Relaxed point defects in Ga2InSb2As (Cmc21)

Each is one defect in a periodic cell, named by the atoms that it adds and removes. Nearby atoms may have rearranged, and its site needn't be the most stable one. Unless it was free, the lattice is the bulk crystal's, which may come from another functional.

One interstitial As atom (As9Ga16In8Sb16, charge -1), relaxed in r2SCAN+rVV10:
49
Lattice="0 7.4441 -7.0879 0 7.4441 7.0879 12.8268 0 0" pbc="T T T"
Sb 4.131 6.145 -4.549
Sb 8.605 6.253 -4.465
Sb 2.215 9.911 -4.49
Sb 10.536 10.095 -4.427
As 0.049 6.22 -4.287
As 6.267 9.736 -4.227
In 6.349 4.78 -3.608
Ga 10.842 5.125 -3.588
Ga 4.262 8.556 -3.585
Ga 8.408 8.729 -3.555
Ga 2.006 4.962 -3.541
In 12.744 8.69 -3.364
Sb 4.165 1.157 -0.956
As 6.093 4.862 -1.021
Sb 10.486 4.918 -0.994
Sb 8.581 1.218 -0.867
Sb 2.002 4.915 -0.893
Sb 8.559 8.534 -0.908
Sb 4.1 8.58 -0.949
Sb 2.173 12.294 -0.947
Sb 10.574 12.302 -0.802
As 6.395 12.485 -0.8
As 12.773 1.294 -0.72
As 12.756 8.724 -0.699
Ga 8.106 5.974 -0.26
Ga 2.02 2.418 -0.052
Ga 4.208 6.101 -0.1
Ga 4.294 13.572 -0.098
Ga 10.747 2.481 0.002
Ga 1.986 9.847 0.003
In 6.353 9.968 0.033
Ga 8.434 13.624 -0.021
Ga 10.704 9.81 0.076
In 6.355 2.539 0.221
In 12.807 13.711 0.166
In 12.592 6.28 0.29
As 8.289 4.831 1.873
Sb 9.749 6.895 2.384
Sb 4.292 6.275 2.549
Sb 2.189 9.95 2.637
As 6.424 9.754 2.678
Sb 10.681 10.102 2.706
As 0.27 6.03 2.893
Ga 2.305 4.915 3.504
Ga 4.36 8.724 3.496
In 6.408 4.852 3.643
Ga 8.497 8.813 3.593
Ga 11.015 5.062 3.733
In 0.013 8.537 3.721

One interstitial As atom (As9Ga16In8Sb16, charge -3), loosely relaxed in r2SCAN+rVV10:
49
Lattice="0 7.4441 -7.0879 0 7.4441 7.0879 12.8268 0 0" pbc="T T T"
Sb 4.099 6.141 -4.514
Sb 8.538 6.293 -4.438
Sb 10.799 9.929 -4.397
As 12.695 6.231 -4.311
As 6.618 9.834 -4.245
Ga 1.835 4.947 -3.629
Ga 10.692 5.046 -3.56
Ga 4.554 8.572 -3.548
Ga 8.649 8.757 -3.512
In 6.347 4.903 -3.354
In 1.461 8.155 -3.039
Sb 4.042 1.234 -0.978
Sb 2.058 4.968 -0.952
Sb 2.125 12.301 -0.978
Sb 8.509 1.232 -0.886
Sb 10.545 4.91 -0.903
Sb 4.072 8.637 -0.95
Sb 8.556 8.637 -0.877
As 12.657 8.821 -0.875
Sb 10.5 12.374 -0.947
As 6.34 12.493 -0.761
As 12.709 1.302 -0.735
As 6.303 5.056 -0.712
Ga 4.267 13.633 -0.1
Ga 4.23 6.181 0.022
Ga 8.391 6.157 -0.012
Ga 1.864 9.857 0.003
Ga 10.68 9.925 0.016
Ga 8.377 13.642 -0.011
Ga 10.661 2.449 0.059
Ga 1.826 2.55 0.132
In 6.292 10.005 0.148
In 12.753 13.688 0.138
In 6.236 2.57 0.205
In 12.702 6.416 0.168
Sb 3.55 3.064 2.162
As 0.709 2.811 2.5
Sb 8.543 6.265 2.638
Sb 2.204 9.947 2.626
Sb 4.072 6.366 2.683
Sb 10.566 10.026 2.652
As 12.696 6.251 2.816
As 6.487 9.919 2.795
Ga 1.822 4.862 3.466
Ga 10.68 4.987 3.465
Ga 4.444 8.806 3.497
Ga 8.473 8.72 3.562
In 6.296 4.897 3.67
In 12.774 8.681 3.73

One interstitial As atom (As9Ga16In8Sb16, charge +2, atomic moments summing to 0.5 μB), loosely relaxed in r2SCAN+rVV10:
49
Lattice="0 7.4441 -7.0879 0 7.4441 7.0879 12.8268 0 0" pbc="T T T"
Sb 4.176 6.21 -4.508
Sb 8.642 6.225 -4.499
Sb 2.276 9.914 -4.455
Sb 10.554 9.946 -4.446
As 12.822 6.06 -4.307
As 6.405 9.85 -4.339
Ga 2.05 4.965 -3.569
Ga 10.762 4.969 -3.574
Ga 4.507 8.603 -3.509
Ga 8.358 8.645 -3.54
In 6.414 4.889 -3.408
In 12.809 8.52 -3.39
Sb 4.237 1.172 -0.969
Sb 8.588 1.175 -0.949
Sb 2.217 4.931 -0.933
Sb 10.593 4.919 -0.936
Sb 4.206 8.633 -0.91
Sb 8.606 8.636 -0.925
Sb 2.21 12.374 -0.907
Sb 10.592 12.377 -0.899
As 6.406 5.041 -0.779
As 12.81 8.877 -0.781
As 6.406 12.468 -0.754
As 12.825 1.334 -0.708
Ga 2.128 2.429 -0.067
Ga 10.708 2.431 -0.052
Ga 4.372 6.155 -0.058
Ga 8.449 6.16 -0.053
Ga 2.068 9.902 -0.053
Ga 4.373 13.611 -0.06
In 12.814 6.406 0.023
Ga 10.729 9.909 -0.042
Ga 8.437 13.61 -0.046
In 6.405 2.574 0.11
In 12.814 13.725 0.149
In 6.416 10.013 0.157
As 0.066 3.818 1.715
Sb 4.258 6.254 2.577
Sb 8.571 6.256 2.582
Sb 2.263 9.95 2.583
Sb 10.564 9.949 2.596
As 12.808 6.123 2.755
As 6.411 9.865 2.783
Ga 4.398 8.711 3.494
Ga 8.431 8.711 3.509
Ga 10.669 5.041 3.565
Ga 2.151 5.058 3.554
In 6.418 4.856 3.712
In 0.005 8.781 3.739

One interstitial As atom (As9Ga16In8Sb16, charge -2, atomic moments summing to 0.5 μB), loosely relaxed in r2SCAN+rVV10:
49
Lattice="0 7.4441 -7.0879 0 7.4441 7.0879 12.8268 0 0" pbc="T T T"
Sb 4.136 6.147 -4.485
Sb 8.521 6.275 -4.425
Sb 10.887 9.852 -4.388
As 12.705 6.253 -4.327
As 6.659 9.833 -4.241
Ga 1.857 4.976 -3.654
Ga 10.703 5.072 -3.566
Ga 4.621 8.579 -3.509
Ga 8.686 8.748 -3.524
In 6.35 4.827 -3.364
In 1.467 8.156 -3.019
Sb 2.053 5.028 -0.976
Sb 2.124 12.325 -0.973
Sb 10.491 12.368 -0.959
Sb 8.527 1.206 -0.897
Sb 10.55 4.917 -0.912
Sb 8.546 8.64 -0.885
Sb 4.089 8.652 -0.927
As 12.655 8.844 -0.875
Sb 4.011 1.258 -0.849
As 12.641 1.29 -0.78
As 6.314 5.043 -0.721
As 6.333 12.502 -0.726
Ga 4.258 13.63 -0.054
Ga 1.694 2.616 0.038
Ga 4.252 6.177 0.003
Ga 8.394 6.161 -0.031
Ga 1.869 9.868 -0.006
Ga 10.662 9.932 0.006
Ga 8.384 13.63 0.011
Ga 10.64 2.463 0.076
In 12.734 13.686 0.126
In 6.316 2.567 0.2
In 12.688 6.439 0.156
In 6.301 10.006 0.182
Sb 3.624 3.039 2.101
As 0.904 2.867 2.455
Sb 8.568 6.245 2.618
Sb 2.163 9.951 2.618
Sb 10.498 10.064 2.63
Sb 4.087 6.255 2.677
As 12.639 6.285 2.8
As 6.391 9.806 2.832
Ga 10.683 4.924 3.455
Ga 1.789 5.004 3.468
Ga 4.31 8.741 3.588
Ga 8.45 8.699 3.555
In 6.373 4.877 3.716
In 12.697 8.724 3.69

One interstitial Sb atom (As8Ga16In8Sb17, charge +1), loosely relaxed in r2SCAN+rVV10:
49
Lattice="0 7.4441 -7.0879 0 7.4441 7.0879 12.8268 0 0" pbc="T T T"
Sb 2.043 8.311 -5.053
Sb 4.235 6.254 -4.48
Sb 8.674 6.319 -4.466
Sb 10.729 10.049 -4.455
As 6.6 9.877 -4.272
As 12.671 6.014 -4.238
Ga 1.994 5.021 -3.613
Ga 10.659 4.885 -3.528
Ga 4.535 8.8 -3.524
Ga 8.638 8.767 -3.524
In 6.528 4.969 -3.308
In 12.741 8.516 -3.268
Sb 4.292 1.256 -1.014
Sb 2.183 5.11 -0.99
Sb 8.63 1.25 -0.895
Sb 10.577 4.953 -0.892
Sb 4.204 8.738 -0.919
Sb 8.643 8.667 -0.894
Sb 2.193 12.44 -0.888
Sb 10.577 12.4 -0.909
As 6.426 12.549 -0.762
As 12.822 1.364 -0.712
As 6.403 5.116 -0.691
As 12.81 8.834 -0.682
Ga 2.118 2.577 -0.315
Ga 4.379 13.671 -0.059
Ga 10.771 2.503 -0.003
Ga 8.462 6.218 0.026
Ga 4.363 6.269 -0.003
Ga 10.746 9.949 0.01
Ga 2.051 9.965 -0.027
Ga 8.458 13.674 -0.015
In 6.449 10.087 0.123
In 6.433 2.636 0.177
In 12.768 6.348 0.174
In 12.77 13.736 0.2
Sb 3.265 3.377 2.118
Sb 4.286 6.468 2.65
Sb 10.606 9.914 2.643
Sb 2.229 10.005 2.618
Sb 8.647 6.278 2.65
As 0.009 6.173 2.81
As 6.507 9.985 2.766
Ga 4.475 8.915 3.473
Ga 10.799 5.057 3.556
Ga 2.089 5.19 3.582
Ga 8.461 8.731 3.553
In 6.439 4.933 3.687
In 0.029 8.633 3.712

One interstitial Sb atom (As8Ga16In8Sb17, charge +3), relaxed in r2SCAN+rVV10:
49
Lattice="0 7.4441 -7.0879 0 7.4441 7.0879 12.8268 0 0" pbc="T T T"
Sb 4.184 6.199 -4.453
Sb 8.641 6.212 -4.469
Sb 10.535 9.933 -4.451
Sb 2.291 9.925 -4.445
As 12.82 6.084 -4.287
As 6.422 9.848 -4.293
Ga 2.024 4.965 -3.562
Ga 10.784 4.969 -3.575
Ga 4.488 8.603 -3.504
Ga 8.349 8.611 -3.51
In 6.415 4.86 -3.399
In 12.822 8.554 -3.424
Sb 4.352 1.124 -0.975
Sb 8.476 1.133 -0.98
Sb 2.2 4.929 -0.895
Sb 10.607 4.918 -0.908
Sb 4.178 8.624 -0.904
Sb 8.627 8.623 -0.909
Sb 2.224 12.408 -0.909
Sb 10.594 12.408 -0.914
As 6.397 5.059 -0.772
As 12.809 9.027 -0.831
As 0.001 1.336 -0.706
As 6.41 12.439 -0.717
Ga 2.258 2.324 -0.089
Ga 10.582 2.332 -0.095
Ga 4.375 6.168 0.003
Ga 8.44 6.16 -0.005
In 12.809 6.618 0.021
Ga 2.094 9.955 -0.023
Ga 10.702 9.959 -0.015
Ga 4.383 13.574 -0.002
Ga 8.434 13.584 -0.019
In 6.408 9.975 0.147
In 6.41 2.629 0.175
In 12.822 13.714 0.174
Sb 0.008 3.797 1.191
Sb 4.259 6.24 2.622
Sb 8.581 6.232 2.612
Sb 2.255 9.957 2.614
Sb 10.569 9.956 2.622
As 0.002 6.138 2.759
As 6.414 9.852 2.768
Ga 2.13 5.042 3.549
Ga 10.709 5.036 3.546
Ga 4.403 8.707 3.48
Ga 8.425 8.699 3.477
In 0.002 8.738 3.711
In 6.42 4.856 3.751

One interstitial Sb atom (As8Ga16In8Sb17, charge -1), relaxed in r2SCAN+rVV10:
49
Lattice="0 7.4441 -7.0879 0 7.4441 7.0879 12.8268 0 0" pbc="T T T"
Sb 4.129 6.106 -4.538
Sb 8.611 6.255 -4.473
Sb 2.246 9.885 -4.504
Sb 10.614 10.025 -4.432
As 0.108 6.202 -4.315
As 6.259 9.72 -4.226
In 6.363 4.741 -3.646
Ga 10.873 5.185 -3.6
Ga 4.272 8.513 -3.582
Ga 8.423 8.737 -3.585
Ga 2.019 4.907 -3.527
In 12.818 8.639 -3.347
As 6.126 4.866 -1.061
Sb 4.179 1.152 -0.959
Sb 10.503 4.925 -1.011
Sb 2.185 12.277 -0.959
Sb 8.594 1.215 -0.867
Sb 2.007 4.904 -0.887
Sb 4.115 8.557 -0.948
Sb 8.595 8.597 -0.942
Sb 10.58 12.304 -0.834
As 12.784 1.283 -0.746
As 12.788 8.717 -0.692
As 6.374 12.474 -0.714
Ga 8.127 6.064 -0.351
Ga 2.026 2.404 -0.066
Ga 4.233 6.073 -0.114
Ga 4.274 13.578 -0.073
Ga 10.77 2.477 -0.01
Ga 2.015 9.838 0.011
Ga 8.445 13.619 -0.027
Ga 10.745 9.828 0.07
In 6.357 9.94 0.053
In 12.82 13.702 0.137
In 6.364 2.547 0.209
In 12.602 6.279 0.299
Sb 8.323 4.783 1.893
Sb 9.893 6.998 2.381
Sb 4.305 6.251 2.54
Sb 2.201 9.908 2.641
As 6.447 9.703 2.686
Sb 10.712 10.172 2.692
As 0.294 5.995 2.892
Ga 2.329 4.883 3.49
Ga 4.371 8.688 3.496
Ga 8.554 8.843 3.595
Ga 11.026 5.028 3.7
In 12.816 8.513 3.698
In 6.341 4.818 3.769

One interstitial Sb atom (As8Ga16In8Sb17, charge -3), loosely relaxed in r2SCAN+rVV10:
49
Lattice="0 7.4441 -7.0879 0 7.4441 7.0879 12.8268 0 0" pbc="T T T"
Sb 8.656 6.127 -4.528
Sb 4.162 6.334 -4.465
Sb 2.428 10.134 -4.519
As 0.005 6.089 -4.352
As 6.472 9.709 -4.168
Ga 10.835 4.872 -3.651
Ga 2.059 5.057 -3.551
Ga 8.871 8.525 -3.464
Ga 4.359 8.761 -3.484
In 6.37 4.999 -3.341
In 11.582 8.094 -3.056
Sb 10.693 4.967 -0.979
Sb 2.251 12.371 -0.978
Sb 4.348 1.217 -0.947
Sb 8.784 1.211 -0.928
Sb 2.228 4.942 -0.913
Sb 4.237 8.617 -0.867
Sb 8.631 8.647 -0.857
Sb 10.627 12.261 -0.934
As 0.16 1.319 -0.78
As 0.062 8.766 -0.795
As 6.399 12.497 -0.785
As 6.468 5.015 -0.695
Ga 2.085 9.912 -0.052
Ga 8.483 13.609 -0.108
Ga 2.224 2.457 -0.045
Ga 4.405 6.141 -0.006
Ga 10.846 9.813 0.041
Ga 4.359 13.635 -0.038
Ga 11.073 2.568 0.116
Ga 8.522 6.164 0.052
In 0.004 13.708 0.099
In 0.03 6.348 0.218
In 6.431 10.048 0.17
In 6.573 2.527 0.273
Sb 9.354 3.133 2.103
Sb 12.451 2.818 2.506
Sb 4.318 6.355 2.626
Sb 2.294 10.066 2.594
Sb 8.635 6.363 2.711
Sb 10.599 9.868 2.66
As 6.385 10.013 2.808
As 0.046 6.249 2.856
Ga 10.882 4.87 3.524
Ga 2.16 5.142 3.457
Ga 4.417 8.804 3.516
In 6.438 4.802 3.644
Ga 8.347 8.794 3.554
In 0.113 8.707 3.684

One interstitial Sb atom (As8Ga16In8Sb17, charge +2, atomic moments summing to 0.5 μB), relaxed in r2SCAN+rVV10:
49
Lattice="0 7.4441 -7.0879 0 7.4441 7.0879 12.8268 0 0" pbc="T T T"
Sb 4.219 6.199 -4.473
Sb 8.628 6.207 -4.463
Sb 2.298 9.924 -4.446
Sb 10.466 9.927 -4.426
As -0.001 6.094 -4.28
As 6.382 9.843 -4.298
Ga 2.059 4.987 -3.583
Ga 10.778 4.972 -3.576
Ga 4.469 8.603 -3.502
Ga 8.325 8.622 -3.51
In 6.426 4.842 -3.387
In 12.788 8.582 -3.433
Sb 4.315 1.127 -0.982
Sb 8.488 1.137 -0.976
Sb 10.622 4.923 -0.911
Sb 2.25 4.957 -0.943
Sb 4.197 8.64 -0.895
Sb 8.616 8.613 -0.905
Sb 2.224 12.412 -0.906
Sb 10.597 12.405 -0.906
As 6.421 5.046 -0.759
As 12.813 8.999 -0.825
As 0.002 1.36 -0.694
As 6.416 12.439 -0.735
Ga 2.249 2.403 -0.092
Ga 10.576 2.352 -0.057
Ga 4.396 6.18 -0.027
Ga 8.462 6.153 0
In 0.033 6.561 -0.002
Ga 10.705 9.945 -0.023
Ga 2.092 9.954 -0.026
Ga 4.396 13.582 -0.018
Ga 8.437 13.583 -0.015
In 6.395 2.607 0.168
In 6.425 9.988 0.158
In 12.822 13.734 0.179
Sb 12.821 3.753 1.255
Sb 4.243 6.238 2.601
Sb 8.587 6.227 2.621
Sb 2.249 9.964 2.613
Sb 10.575 9.955 2.618
As 12.82 6.139 2.761
As 6.406 9.839 2.775
Ga 2.119 5.031 3.545
Ga 10.71 5.011 3.55
Ga 4.392 8.697 3.478
Ga 8.428 8.696 3.478
In 6.407 4.853 3.732
In 0.004 8.718 3.718

One interstitial Sb atom (As8Ga16In8Sb17, charge -2, atomic moments summing to 0.5 μB), relaxed in r2SCAN+rVV10:
49
Lattice="0 7.4441 -7.0879 0 7.4441 7.0879 12.8268 0 0" pbc="T T T"
Sb 8.65 6.136 -4.507
As 0.041 6.166 -4.351
Sb 4.203 6.291 -4.432
Sb 2.313 9.98 -4.441
As 6.457 9.724 -4.167
Ga 10.871 4.931 -3.688
Ga 2.059 5.06 -3.546
Ga 8.775 8.556 -3.454
Ga 4.37 8.734 -3.49
In 6.399 4.919 -3.343
In 11.526 8.143 -3.049
Sb 10.713 5.029 -1.017
Sb 2.272 12.374 -0.957
Sb 4.306 1.202 -0.923
Sb 8.731 1.219 -0.894
Sb 2.25 4.942 -0.904
Sb 4.247 8.633 -0.868
Sb 10.651 12.282 -0.939
As 0.166 1.321 -0.785
Sb 8.615 8.669 -0.838
As 0.072 8.784 -0.805
As 6.428 12.518 -0.756
As 6.473 5.017 -0.696
Ga 11.001 2.57 -0.081
Ga 8.52 13.603 -0.07
Ga 2.211 2.476 0.019
Ga 4.419 6.16 -0.009
Ga 8.527 6.17 0.019
Ga 10.854 9.817 0.037
Ga 2.095 9.917 -0.036
Ga 4.378 13.632 0.001
In 0.03 13.716 0.104
In 0.069 6.363 0.202
In 6.423 10.063 0.192
In 6.49 2.544 0.277
Sb 9.339 3.14 2.058
Sb 12.29 2.859 2.372
Sb 4.287 6.309 2.626
Sb 2.319 10.066 2.603
Sb 8.626 6.328 2.687
Sb 10.666 9.898 2.66
As 0.106 6.216 2.841
As 6.425 9.922 2.825
Ga 2.178 5.02 3.474
Ga 10.869 4.997 3.505
Ga 4.416 8.76 3.537
Ga 8.453 8.794 3.569
In 6.418 4.808 3.681
In 0.162 8.675 3.683

In in place of one As atom (As7Ga16In9Sb16, charge -2), loosely relaxed in r2SCAN+rVV10:
48
Lattice="0 7.4441 -7.0879 0 7.4441 7.0879 12.8268 0 0" pbc="T T T"
Sb 4.202 6.255 -4.451
Sb 8.634 6.254 -4.451
Sb 2.216 9.948 -4.543
Sb 10.636 9.943 -4.541
As 0.001 6.063 -4.414
As 6.419 9.857 -4.277
Ga 2.034 4.992 -3.56
Ga 10.8 4.995 -3.551
Ga 4.349 8.739 -3.566
Ga 8.497 8.743 -3.573
In 6.417 4.879 -3.394
In 0.011 8.523 -3.436
Sb 4.275 1.207 -0.921
Sb 8.548 1.212 -0.915
Sb 2.178 4.884 -0.918
Sb 10.653 4.885 -0.909
Sb 4.205 8.659 -0.92
Sb 8.626 8.654 -0.926
Sb 2.32 12.406 -0.915
Sb 10.521 12.4 -0.918
As -0.001 1.3 -0.791
As 6.412 5.108 -0.755
In 0.001 8.807 -0.746
As 6.424 12.461 -0.732
Ga 2.087 2.412 -0.088
Ga 10.743 2.41 -0.088
Ga 4.317 6.18 -0.057
Ga 8.511 6.176 -0.054
Ga 2.105 9.955 -0.006
Ga 10.722 9.951 -0.001
In 0.003 13.679 0.043
Ga 4.422 13.655 -0.005
Ga 8.426 13.653 -0.004
In 6.42 9.96 0.131
In 6.407 2.661 0.181
In 0.002 6.298 0.248
Sb 4.194 6.255 2.603
Sb 8.641 6.253 2.604
Sb 2.262 9.976 2.638
Sb 10.573 9.983 2.643
As 6.418 9.845 2.781
As 0.003 6.035 2.881
Ga 2.086 4.948 3.54
Ga 10.75 4.941 3.537
Ga 4.382 8.72 3.533
Ga 8.458 8.721 3.539
In 0.003 8.574 3.635
In 6.416 4.902 3.697

In in place of one As atom (As7Ga16In9Sb16, charge -1, atomic moments summing to 0.6 μB), relaxed in r2SCAN+rVV10:
48
Lattice="0 7.4441 -7.0879 0 7.4441 7.0879 12.8268 0 0" pbc="T T T"
Sb 4.211 6.263 -4.457
Sb 8.626 6.262 -4.46
Sb 2.209 9.958 -4.531
Sb 10.628 9.956 -4.536
As 0.006 6.069 -4.423
As 6.415 9.861 -4.293
Ga 2.047 5.021 -3.573
Ga 10.794 5.027 -3.569
Ga 4.353 8.748 -3.578
Ga 8.482 8.749 -3.585
In 0.001 8.526 -3.468
In 6.418 4.874 -3.398
Sb 4.223 1.198 -0.923
Sb 8.598 1.216 -0.919
Sb 2.198 4.926 -0.932
Sb 10.648 4.937 -0.927
Sb 4.254 8.648 -0.929
Sb 8.576 8.647 -0.939
Sb 2.279 12.337 -0.914
Sb 10.549 12.353 -0.921
As 0.001 1.316 -0.786
As 6.417 5.059 -0.758
In 12.82 8.824 -0.779
As 6.42 12.498 -0.739
Ga 2.068 2.437 -0.065
Ga 10.766 2.442 -0.069
Ga 4.359 6.174 -0.047
Ga 8.48 6.172 -0.047
Ga 2.153 9.861 0.036
Ga 10.67 9.883 0.021
Ga 4.38 13.625 -0.009
Ga 8.456 13.64 -0.011
In 0.004 13.681 0.039
In 6.42 10.008 0.15
In 6.403 2.601 0.162
In 0.018 6.255 0.277
Sb 4.2 6.252 2.606
Sb 8.637 6.254 2.604
Sb 2.275 9.988 2.663
Sb 10.568 10 2.656
As 6.422 9.839 2.79
As 0.003 6.071 2.895
Ga 2.085 4.958 3.538
Ga 10.746 4.953 3.532
Ga 4.386 8.712 3.539
Ga 8.464 8.72 3.541
In 0.004 8.616 3.647
In 6.417 4.897 3.695

Sb in place of one Ga atom (As16Ga31In16Sb33, charge +2), relaxed in r2SCAN+rVV10:
96
Lattice="12.8268 -7.4441 0 -12.8268 -7.4441 0 0 -7.4441 -14.1757" pbc="T T T"
Ga -2.102 -19.868 -14.169
Ga -8.471 -16.254 -14.163
Ga 4.442 -16.149 -14.15
In -0.071 -16.016 -13.988
In -6.326 -12.288 -13.974
In 6.42 -12.34 -14.013
In 0.004 -8.712 -13.987
Sb -4.196 -16.063 -11.553
Sb -2.21 -12.341 -11.558
Sb -4.189 -8.618 -11.557
Sb 4.23 -16.051 -11.53
Sb 2.22 -12.345 -11.55
Sb 10.602 -12.326 -11.542
Sb 4.202 -8.646 -11.54
As -0.017 -16.173 -11.364
As -6.388 -12.457 -11.354
As 6.422 -12.466 -11.377
Sb -10.599 -12.335 -11.352
As 0.006 -8.765 -11.359
Ga 8.463 -13.592 -10.651
Ga -2.061 -17.298 -10.636
Ga 2.055 -17.216 -10.641
Ga -8.39 -13.639 -10.635
Ga -4.339 -13.591 -10.647
Ga 4.369 -13.566 -10.646
Ga -2.059 -9.872 -10.649
Ga 2.055 -9.878 -10.634
In -0.001 -13.686 -10.466
In -6.389 -9.976 -10.451
In 6.433 -9.993 -10.467
In -0.081 -6.306 -10.445
Sb -2.22 -17.432 -8.003
Sb 2.218 -17.428 -8.003
Sb -8.624 -13.706 -7.996
Sb -4.192 -13.709 -8.01
Sb 4.206 -13.705 -8.006
Sb 8.634 -13.709 -8.013
Sb -2.22 -9.986 -8.012
Sb 2.218 -9.98 -7.996
As -0.001 -13.58 -7.823
As -6.407 -9.857 -7.816
As 6.421 -9.858 -7.829
As -0.004 -6.136 -7.813
Ga -2.053 -12.46 -7.116
Ga 2.057 -12.464 -7.131
Ga -8.457 -8.737 -7.117
Ga -4.354 -8.737 -7.108
Ga 4.37 -8.749 -7.116
Ga 8.469 -8.738 -7.11
Ga -2.059 -5.019 -7.106
Ga 2.053 -5.019 -7.11
In -0.008 -16.065 -6.943
In -6.397 -12.339 -6.932
In 6.426 -12.34 -6.942
In -0.007 -8.627 -6.938
Sb -2.233 -12.328 -4.474
Sb 2.213 -12.34 -4.476
Sb -8.621 -8.634 -4.472
Sb -4.192 -8.614 -4.467
Sb 4.217 -8.608 -4.472
Sb 8.637 -8.615 -4.47
Sb -2.221 -4.893 -4.466
Sb 2.219 -4.895 -4.469
As 0.003 -16.205 -4.294
As -6.412 -12.468 -4.286
As 6.425 -12.457 -4.292
As -0.006 -8.73 -4.289
Ga 4.364 -13.583 -3.65
Ga 2.054 -9.853 -3.651
Ga -4.365 -13.587 -3.575
Ga -10.771 -9.862 -3.577
Ga -2.051 -9.857 -3.576
Ga 10.773 -9.863 -3.575
Ga -4.36 -6.141 -3.572
Ga 4.362 -6.132 -3.572
In -0.014 -13.71 -3.481
In -6.399 -9.987 -3.402
In 6.425 -9.977 -3.405
In -0.004 -6.247 -3.399
Sb 2.23 -9.79 -0.974
Sb -8.464 -6.324 -0.969
Sb -2.219 -9.974 -0.934
Sb -4.191 -6.273 -0.931
Sb 4.196 -6.255 -0.929
Sb 8.626 -6.261 -0.933
Sb 2.218 -2.555 -0.937
Sb -2.227 -2.543 -0.935
As -0.122 -13.669 -0.791
As -6.408 -9.859 -0.757
As 6.437 -9.848 -0.76
As 0.001 -6.119 -0.755
Sb 2.068 -12.447 -0.011
Ga -4.363 -8.742 -0.011
Ga 8.479 -8.73 -0.014
Ga -2.051 -5.017 -0.018
Ga 2.055 -5.024 -0.009

One interstitial Ga atom (As16Ga33In16Sb32, charge +1), relaxed in r2SCAN+rVV10:
97
Lattice="12.8268 -7.4441 0 -12.8268 -7.4441 0 0 -7.4441 -14.1757" pbc="T T T"
In 0.001 -15.855 -14.113
In -6.381 -12.312 -14.025
In 6.39 -12.313 -14.023
In 0.002 -8.609 -14.028
Ga -0.002 -18.567 -12.934
Sb -4.22 -16.026 -11.564
Sb 4.22 -16.025 -11.564
Sb -2.215 -12.318 -11.567
Sb 2.213 -12.317 -11.569
Sb -4.203 -8.625 -11.572
Sb 4.204 -8.624 -11.571
Sb -10.552 -12.354 -11.539
Sb 10.551 -12.353 -11.537
As 0.001 -16.146 -11.409
As -6.401 -12.439 -11.389
As 6.403 -12.441 -11.386
As 0 -8.732 -11.387
Ga -2.087 -17.264 -10.66
Ga 2.088 -17.265 -10.66
Ga -4.355 -13.551 -10.658
Ga 4.352 -13.55 -10.658
Ga -2.051 -9.843 -10.656
Ga 2.05 -9.843 -10.656
Ga -8.397 -13.62 -10.632
Ga 8.396 -13.622 -10.631
In -0.001 -13.644 -10.467
In -6.416 -9.967 -10.476
In 6.415 -9.967 -10.475
In -0.001 -6.263 -10.475
Sb -2.208 -17.381 -8.024
Sb 2.209 -17.382 -8.025
Sb -8.622 -13.674 -8.004
Sb -4.196 -13.664 -8.02
Sb 4.198 -13.665 -8.018
Sb 8.626 -13.673 -8.003
Sb -2.213 -9.945 -8.015
Sb 2.215 -9.945 -8.016
As 0 -13.537 -7.827
As -6.412 -9.815 -7.84
As 6.412 -9.815 -7.839
As 0.001 -6.098 -7.835
Ga -2.053 -12.421 -7.113
Ga 2.056 -12.421 -7.114
Ga -8.465 -8.701 -7.131
Ga -4.355 -8.712 -7.109
Ga 4.358 -8.712 -7.109
Ga 8.467 -8.7 -7.13
Ga -2.054 -4.97 -7.135
Ga 2.059 -4.971 -7.136
In 0.001 -16.018 -6.938
In -6.411 -12.297 -6.948
In 6.416 -12.297 -6.949
In 0.001 -8.578 -6.943
Sb -2.219 -12.306 -4.469
Sb 2.219 -12.307 -4.469
Sb -8.625 -8.591 -4.492
Sb -4.198 -8.593 -4.465
Sb 4.198 -8.591 -4.464
Sb 8.625 -8.592 -4.49
Sb -2.229 -4.854 -4.494
Sb 2.23 -4.855 -4.495
As 0.001 -16.154 -4.292
As -6.419 -12.433 -4.308
As 6.421 -12.433 -4.308
As 0.001 -8.705 -4.292
Ga -4.373 -13.557 -3.61
Ga 4.373 -13.557 -3.61
Ga -10.77 -9.826 -3.586
Ga -2.047 -9.828 -3.576
Ga 2.047 -9.828 -3.577
Ga 10.77 -9.825 -3.584
Ga -4.361 -6.11 -3.583
Ga 4.361 -6.108 -3.582
In 0 -6.205 -3.452
In 0 -13.668 -3.405
In -6.417 -9.956 -3.403
In 6.414 -9.956 -3.403
Sb -8.548 -6.261 -0.967
Sb 8.557 -6.259 -0.967
Sb -2.21 -9.944 -0.919
Sb 2.211 -9.944 -0.92
Sb -4.184 -6.234 -0.941
Sb 4.189 -6.233 -0.938
Sb -2.228 -2.485 -0.94
Sb 2.23 -2.484 -0.942
As -6.405 -9.842 -0.757
As 6.405 -9.841 -0.758
As 0.002 -5.97 -0.811
As 0.003 -13.563 -0.741
Ga -2.14 -12.491 -0.064
Ga 2.149 -12.492 -0.067
Ga -8.445 -8.725 -0.03
Ga -4.367 -8.706 -0.025
Ga 4.369 -8.707 -0.025
Ga 8.448 -8.721 -0.032
Ga -2.075 -4.952 -0.031
Ga 2.08 -4.95 -0.033
